Relaxed structures: P63mc GaN(10-10) on P41212 SiO2(001)

3 cells of GaN(10-10) on 2 of SiO2(001), with [0001] along [100]; the film is strained by +3.8% and −4.4% in the plane and −0.1% along its normal. The learned potential PET-MAD placed the film on the substrate, for up to three pairs of terminations. DFT then relaxed up to 6 Å on each side of the interface, with the rest of the substrate held and the rest of the film rigid, and the same atoms of each slab alone.

The strained slab of P63mc GaN(10-10) alone (42 Ga and 42 N atoms), relaxed in r2SCAN+rVV10:
84
Lattice="4.9536 0 0 0 9.9073 0 0 0 30.72" pbc="T T F"
N 3.334 2.976 6.692
N 3.334 6.278 6.692
N 3.334 9.581 6.692
Ga 1.536 2.976 6.911
Ga 1.536 6.278 6.911
Ga 1.536 9.581 6.911
N 0.825 1.324 7.544
Ga 3.858 1.325 7.474
N 0.825 4.627 7.544
Ga 3.858 4.627 7.474
N 0.825 7.929 7.544
Ga 3.858 7.93 7.474
Ga 1.415 1.324 9.447
N 3.33 1.325 9.419
Ga 1.415 4.627 9.447
N 3.33 4.627 9.419
Ga 1.415 7.929 9.447
N 3.33 7.93 9.419
N 0.842 2.975 10.291
Ga 3.865 2.976 10.292
N 0.842 6.278 10.291
Ga 3.865 6.279 10.292
N 0.842 9.58 10.291
Ga 3.865 9.581 10.292
Ga 1.4 2.975 12.153
N 3.327 2.978 12.166
Ga 1.4 6.277 12.153
N 3.327 6.28 12.166
Ga 1.4 9.579 12.153
N 3.327 9.582 12.166
N 0.849 1.325 13.043
N 0.849 4.627 13.043
N 0.849 7.93 13.043
Ga 3.876 1.326 13.057
Ga 3.876 4.628 13.057
Ga 3.876 7.93 13.057
Ga 1.4 1.323 14.907
N 3.327 1.326 14.92
Ga 1.4 4.626 14.907
N 3.327 4.629 14.92
Ga 1.4 7.928 14.907
N 3.327 7.931 14.92
N 0.849 2.976 15.797
Ga 3.876 2.977 15.81
N 0.849 6.279 15.797
Ga 3.876 6.279 15.81
N 0.849 9.581 15.797
Ga 3.876 9.582 15.81
Ga 1.4 2.975 17.661
N 3.327 2.978 17.674
Ga 1.4 6.277 17.661
N 3.327 6.28 17.674
Ga 1.4 9.579 17.661
N 3.327 9.582 17.674
N 0.849 1.325 18.551
Ga 3.876 1.326 18.564
N 0.849 4.627 18.551
Ga 3.876 4.628 18.564
N 0.849 7.93 18.551
Ga 3.876 7.93 18.564
Ga 1.385 1.324 20.424
N 3.316 1.324 20.425
Ga 1.385 4.626 20.424
N 3.316 4.626 20.425
Ga 1.385 7.928 20.424
N 3.316 7.928 20.425
N 0.852 2.975 21.304
Ga 3.888 2.975 21.266
N 0.852 6.277 21.304
Ga 3.888 6.278 21.266
N 0.852 9.58 21.304
Ga 3.888 9.58 21.266
Ga 1.381 2.974 23.24
N 3.3 2.974 23.174
Ga 1.381 6.277 23.24
N 3.3 6.276 23.174
Ga 1.381 9.579 23.24
N 3.3 9.579 23.174
Ga 4.016 1.323 23.791
Ga 4.016 4.625 23.791
Ga 4.016 7.928 23.791
N 0.858 1.323 24.039
N 0.858 4.625 24.039
N 0.858 7.928 24.039

The interface (42 Ga, 42 N, 44 O and 22 Si atoms), relaxed in r2SCAN+rVV10:
150
Lattice="4.9536 0 0 0 9.9073 0 0 0 50.4" pbc="T T F"
O 4.165 1.311 7.039
O 4.165 6.264 7.039
Si 0.475 0.944 7.784
Si 0.475 5.897 7.784
O 1.103 4.433 7.951
O 1.103 9.386 7.951
O 1.343 1.916 8.72
O 1.343 6.87 8.72
Si 1.529 3.457 9.17
Si 1.529 8.41 9.17
O 3.064 3.669 9.607
O 3.064 8.622 9.607
O 0.587 3.775 10.449
O 0.587 8.728 10.449
Si 4 3.99 10.882
Si 4 8.944 10.882
O 3.791 0.576 11.32
O 3.791 5.53 11.32
O 3.651 3.046 12.14
O 3.651 7.999 12.14
Si 3.441 1.513 12.59
Si 3.441 6.466 12.59
O 1.908 1.303 13.04
O 1.908 6.256 13.04
O 4.385 1.174 13.854
O 4.385 6.128 13.854
Si 0.964 0.964 14.303
Si 0.964 5.918 14.303
O 1.174 4.385 14.753
O 1.174 9.338 14.753
O 1.302 1.908 15.567
O 1.302 6.862 15.567
Si 1.513 3.441 16.017
Si 1.513 8.395 16.017
O 3.046 3.651 16.467
O 3.046 8.605 16.467
O 0.569 3.779 17.281
O 0.569 8.733 17.281
Si 3.989 3.989 17.731
Si 3.989 8.943 17.731
O 3.779 0.569 18.181
O 3.779 5.523 18.181
O 3.651 3.046 18.995
O 3.651 7.999 18.995
Si 3.441 1.513 19.445
Si 3.441 6.466 19.445
O 1.884 1.205 19.743
O 1.941 6.227 20.007
O 4.393 1.259 20.718
O 4.405 6.144 20.703
Si 0.991 1.018 21.07
Si 0.946 5.977 21.264
O 1.103 9.412 21.614
O 1.091 4.483 21.867
O 1.667 1.99 22.146
O 1.215 7.004 22.488
Si 1.765 3.408 22.853
Si 1.488 8.525 22.886
O 3.23 3.951 23.25
O 3.022 8.654 23.354
O 3.915 1.307 23.815
O 0.833 3.145 24.231
O 0.561 9.057 24.201
Si 3.896 9.73 24.224
Si 4.298 3.977 24.467
O 0.064 5.425 24.609
N 3.476 3.204 25.885
N 3.346 9.583 25.899
Ga 1.247 6.128 25.974
Ga 1.422 9.487 26.016
Ga 1.559 3.016 26.054
N 3.073 6.279 26.248
Ga 3.949 1.416 26.716
N 0.927 1.31 26.753
N 0.764 7.895 26.838
Ga 3.795 7.875 26.849
N 0.826 4.511 27.018
Ga 3.848 4.767 27.04
N 3.365 1.36 28.615
Ga 1.432 1.315 28.694
Ga 1.392 7.909 28.699
Ga 1.417 4.615 28.816
N 3.314 7.978 28.755
N 3.328 4.622 28.873
N 0.868 2.927 29.63
Ga 3.902 2.956 29.638
N 0.843 6.29 29.627
Ga 3.872 6.322 29.646
N 0.863 9.591 29.589
Ga 3.886 9.612 29.602
Ga 1.41 2.981 31.477
N 3.337 2.984 31.49
Ga 1.41 6.284 31.477
N 3.337 6.286 31.49
Ga 1.41 9.586 31.477
N 3.337 9.589 31.49
N 0.86 1.331 32.367
Ga 3.887 1.332 32.38
N 0.86 4.634 32.367
Ga 3.887 4.635 32.38
N 0.86 7.936 32.367
Ga 3.887 7.937 32.38
Ga 1.41 1.33 34.231
N 3.337 1.333 34.244
Ga 1.41 4.632 34.231
N 3.337 4.635 34.244
Ga 1.41 7.935 34.231
N 3.337 7.938 34.244
N 0.86 2.983 35.121
Ga 3.887 2.983 35.134
N 0.86 6.285 35.121
Ga 3.887 6.286 35.134
N 0.86 9.587 35.121
Ga 3.887 9.588 35.134
Ga 1.41 2.981 36.985
N 3.337 2.984 36.998
Ga 1.41 6.284 36.985
N 3.337 6.286 36.998
Ga 1.41 9.586 36.985
N 3.337 9.589 36.998
N 0.86 1.331 37.875
Ga 3.887 1.332 37.888
N 0.86 4.634 37.875
Ga 3.887 4.635 37.888
N 0.86 7.936 37.875
Ga 3.887 7.937 37.888
Ga 1.395 1.33 39.748
N 3.327 1.33 39.749
Ga 1.395 4.632 39.748
N 3.327 4.633 39.749
Ga 1.395 7.935 39.748
N 3.327 7.935 39.749
N 0.863 2.981 40.628
Ga 3.898 2.982 40.59
N 0.863 6.284 40.628
Ga 3.898 6.284 40.59
N 0.863 9.586 40.628
Ga 3.898 9.587 40.59
N 3.31 2.981 42.498
N 3.31 6.283 42.498
N 3.31 9.585 42.498
Ga 1.392 2.981 42.564
Ga 1.392 6.283 42.564
Ga 1.392 9.586 42.564
Ga 4.027 1.329 43.114
Ga 4.027 4.632 43.114
Ga 4.027 7.934 43.114
N 0.869 1.329 43.362
N 0.869 4.632 43.362
N 0.869 7.934 43.362
